Relaxed surfaces of BaLiAs (P-6m2)

Miller indices refer to the conventional cell with roughly a = 4.5 Å, c = 4.5 Å. A slab's termination, or an adsorbate's site, needn't be the most stable one. Unless it was free, the lattice is the bulk crystal's, which may come from another functional.

A (10-12) slab (8 As, 8 Ba and 8 Li atoms), relaxed in r2SCAN with the first 10 atoms held:
24
Lattice="4.5264 0 0 0 9.0881 0 0 0 31.0006" pbc="T T F"
As 0 1.233 12.526
Ba 0 4.65 13.187
Li 0 8.067 13.848
As 2.263 6.94 14.509
Ba 2.263 1.268 15.17
Li 2.263 4.685 15.831
As 0 3.558 16.492
Ba 0 6.975 17.153
Li 0 1.304 17.813
As 2.263 0.177 18.474
Li 2.263 8.034 7.726
As 0 8.251 8.765
Ba 0 2.344 9.404
Li 0 5.773 9.481
As 2.263 4.505 10.559
Ba 2.263 7.954 11.095
Li 2.263 2.31 11.916
Ba 2.263 3.578 19.029
Li 2.263 7.113 19.919
As 0 6.031 20.801
Ba 0 0.331 21.12
Li 0 3.497 21.812
As 2.263 2.487 22.169
Ba 2.263 5.469 22.96

A (11-22) slab (10 As, 10 Ba and 10 Li atoms), relaxed in r2SCAN:
30
Lattice="6.4512 0 0 0 7.8399 0 0 0 30.3135" pbc="T T F"
Li 6.116 1.249 7.906
Ba 3.29 7.607 8.018
As 0.156 6.681 8.102
Li 4.931 5.119 9.304
As 4.657 2.58 9.43
Ba 1.632 4.027 9.564
Ba 6.419 0.037 11.148
Li 3.157 1.301 11.11
As 3.267 6.511 11.144
As 1.616 2.657 12.715
Ba 4.86 3.94 12.705
Li 1.638 5.264 12.766
Li 0.049 1.329 14.349
Ba 3.287 0.022 14.353
As 0.077 6.555 14.392
As 4.886 2.635 15.921
Ba 1.676 3.942 15.961
Li 4.914 5.249 15.965
Li 3.325 1.344 17.548
Ba 0.103 0.02 17.608
As 3.347 6.577 17.598
As 1.696 2.591 19.169
Ba 4.995 3.957 19.165
Li 1.805 5.221 19.204
Ba 3.33 0.107 20.749
As 0.306 6.5 20.883
Li 0.032 1.199 21.01
As 4.807 2.761 22.212
Ba 1.672 3.687 22.296
Li 5.298 5.169 22.408

A (10-12) slab (16 As, 16 Ba and 16 Li atoms), relaxed in r2SCAN with the first 22 atoms held:
48
Lattice="9.0528 0 0 0 9.0881 0 0 0 31.6615" pbc="T T F"
Li 0 5.742 12.526
Li 4.526 5.742 12.526
As 2.263 4.615 13.187
As 6.79 4.615 13.187
Ba 2.263 8.032 13.848
Ba 6.79 8.032 13.848
Li 2.263 2.36 14.509
Li 6.79 2.36 14.509
As 0 1.233 15.17
As 4.526 1.233 15.17
Ba 0 4.65 15.831
Ba 4.526 4.65 15.831
Li 0 8.067 16.492
Li 4.526 8.067 16.492
As 2.263 6.94 17.153
As 6.79 6.94 17.153
Ba 2.263 1.268 17.813
Ba 6.79 1.268 17.813
Li 2.263 4.685 18.474
Li 6.79 4.685 18.474
As 0 3.558 19.135
As 4.526 3.558 19.135
Ba 0 0.249 8.102
Li 4.526 2.091 8.404
Li 0 3.412 8.41
As 2.167 2.36 9.247
As 6.886 2.36 9.247
Ba 2.317 5.638 10.049
Ba 6.736 5.638 10.049
Li 2.461 0.007 10.321
Li 6.592 0.007 10.321
As 0 7.872 10.945
As 4.526 7.878 11.158
Ba 0 2.293 11.889
Ba 4.526 2.329 11.903
Ba 4.526 6.959 19.839
Ba 0 7.123 19.786
Li 4.526 1.304 20.416
Li 0 1.282 20.795
As 2.337 0.179 21.124
As 6.716 0.179 21.124
Ba 2.392 3.544 21.823
Ba 6.661 3.544 21.823
As 0 5.432 22.423
Li 2.048 6.916 22.569
Li 7.005 6.916 22.569
As 4.526 5.825 22.901
Ba 4.526 8.843 23.455

A (0001) slab (6 As, 6 Ba and 6 Li atoms), relaxed in r2SCAN:
18
Lattice="4.5264 0 0 0 7.8399 0 0 0 29.5902" pbc="T T F"
Ba 0 7.664 8.359
Li 0 2.909 9.733
As 2.263 1.261 9.977
Li 2.263 6.357 10.265
As 0 5.325 10.461
Ba 0 0.064 12.531
Ba 2.263 3.866 12.456
As 2.263 1.304 14.74
Li 0 2.612 14.825
Li 2.263 6.532 14.765
As 0 5.224 14.85
Ba 2.263 3.984 17.059
Ba 0 7.786 17.134
As 2.263 1.405 19.13
Li 0 2.437 19.325
As 0 5.181 19.613
Li 2.263 6.829 19.857
Ba 2.263 3.744 21.231

A (20-21) slab (9 As, 9 Ba and 9 Li atoms), relaxed in r2SCAN with the first 12 atoms held:
27
Lattice="4.5264 0 0 2.2632 9.9943 0 0 0 31.7259" pbc="T T F"
As 4.526 9.546 12.708
Ba 2.263 6.919 13.008
Li 4.526 4.293 13.309
As 2.263 3.78 14.511
Ba 4.526 1.153 14.811
Li 4.526 8.521 15.112
As 2.263 8.009 16.314
Ba 4.526 5.382 16.614
Li 2.263 2.755 16.915
As 4.526 2.243 18.117
Ba 4.526 9.61 18.417
Li 2.263 6.984 18.718
Li 2.263 1.403 8.011
As 4.526 0.811 9.103
Ba 4.526 8.521 9.608
Li 2.263 5.478 9.776
As 4.526 5.355 10.823
Ba 2.263 2.632 11.197
Li 4.526 0.041 11.574
As 4.526 6.511 19.858
Ba 2.263 3.866 20.194
Li 4.526 1.166 20.571
As 2.263 0.608 21.758
Ba 2.263 7.993 22.053
Li 4.526 5.468 22.382
As 2.263 4.735 23.278
Ba 4.526 2.462 23.765

A (11-23) slab (20 As, 20 Ba and 20 Li atoms), relaxed in r2SCAN with the first 22 atoms held:
60
Lattice="9.0881 0 0 2.325 14.1463 0 0 0 28.488" pbc="T T F"
As 5.742 1.297 12.341
Li 4.615 3.655 12.341
As 2.36 8.37 12.341
Li 10.321 10.728 12.341
Ba 8.032 3.84 12.975
Ba 4.65 10.913 12.975
As 2.36 4.025 13.61
Li 1.233 6.383 13.61
As 8.067 11.098 13.61
Li 6.94 13.456 13.61
Ba 4.65 6.568 14.244
Ba 10.357 13.641 14.244
Li 1.233 2.038 14.878
As 8.067 6.753 14.878
Li 6.94 9.111 14.878
As 4.685 13.826 14.878
Ba 4.65 2.223 15.513
Ba 10.357 9.296 15.513
As 8.067 2.408 16.147
Li 6.94 4.766 16.147
As 4.685 9.481 16.147
Li 3.558 11.839 16.147
Ba 0.365 0.144 8.056
Li 7.253 8.714 8.446
Li 2.166 2.555 8.561
As 3.458 0.442 8.703
As 9.355 7.442 8.838
Ba 2.485 9.617 9.268
Ba 5.824 2.714 9.372
Li 7.917 5.45 9.398
Li 4.7 12.293 9.587
As 9.07 2.848 9.756
As 5.73 10.039 9.975
Ba 7.918 12.481 10.401
Ba 2.238 5.571 10.488
As 2.219 12.629 10.741
Li 4.734 7.897 10.944
As 5.678 5.52 11.029
Li 7.969 0.836 11.055
Ba 8.016 8.195 11.677
Ba 2.338 1.138 11.755
Ba 1.234 4.965 16.747
Ba 6.983 12.031 16.806
As 10.51 12.196 17.443
Li 6.944 0.241 17.521
Li 3.634 7.487 17.457
As 4.88 5.188 17.781
Ba 7.017 7.864 18
Ba 1.301 0.629 18.07
As 4.632 0.82 18.489
As 1.385 7.875 18.75
Li 3.51 3.037 18.914
Li 9.183 10.418 19.12
Ba 6.985 3.023 19.166
Ba 3.568 10.376 19.181
As 6.684 10.533 19.675
As 1.104 3.644 19.777
Li 9.324 5.956 19.913
Li 7.02 12.971 20.051
Ba 3.262 5.902 20.442

A (11-21) slab (16 As, 16 Ba and 16 Li atoms), relaxed in r2SCAN:
48
Lattice="7.8399 0 0 0 10.2473 0 0 0 32.0435" pbc="T T F"
Li 6.552 0.244 8.342
As 6.172 2.637 8.423
Ba 3.21 1.737 8.622
Ba 7.638 5.58 8.887
As 6.679 8.604 9.876
Li 5.015 4.076 10.085
As 2.49 4.366 10.113
Li 1.108 9.297 10.1
Ba 3.986 7.113 11.035
Ba 0.016 2.175 11.085
Li 5.315 10.24 11.497
As 2.696 0.017 11.707
As 6.482 5.064 12.094
Li 1.262 5.235 12.093
Ba 3.935 2.974 12.964
Ba 7.828 8.106 13.006
Li 1.322 0.906 13.908
As 6.558 0.867 13.926
As 2.629 6.142 14.076
Li 5.229 6.067 14.089
Ba 0.017 3.992 15.025
Ba 3.98 9.149 14.956
As 2.629 1.914 15.934
Li 5.261 1.889 15.956
Li 1.341 7.108 16.088
As 6.549 7.083 16.109
Ba 3.937 5.005 17.019
Ba 0.06 10.095 17.087
Li 1.309 2.93 17.955
As 6.548 2.855 17.968
As 2.638 8.13 18.118
Li 5.242 8.091 18.136
Ba 3.908 0.891 19.037
Ba 0.015 6.023 19.08
As 2.562 3.933 19.949
Li 5.182 3.762 19.951
As 6.616 8.98 20.337
Li 1.395 9.005 20.546
Ba 0.066 1.884 21.008
Ba 3.936 6.822 20.958
As 6.41 4.631 21.93
Li 5.028 9.947 21.943
Li 1.095 4.921 21.959
As 2.76 0.393 22.168
Ba 3.718 3.417 23.156
Ba 7.13 7.26 23.422
As 2.252 6.36 23.62
Li 2.632 8.753 23.702
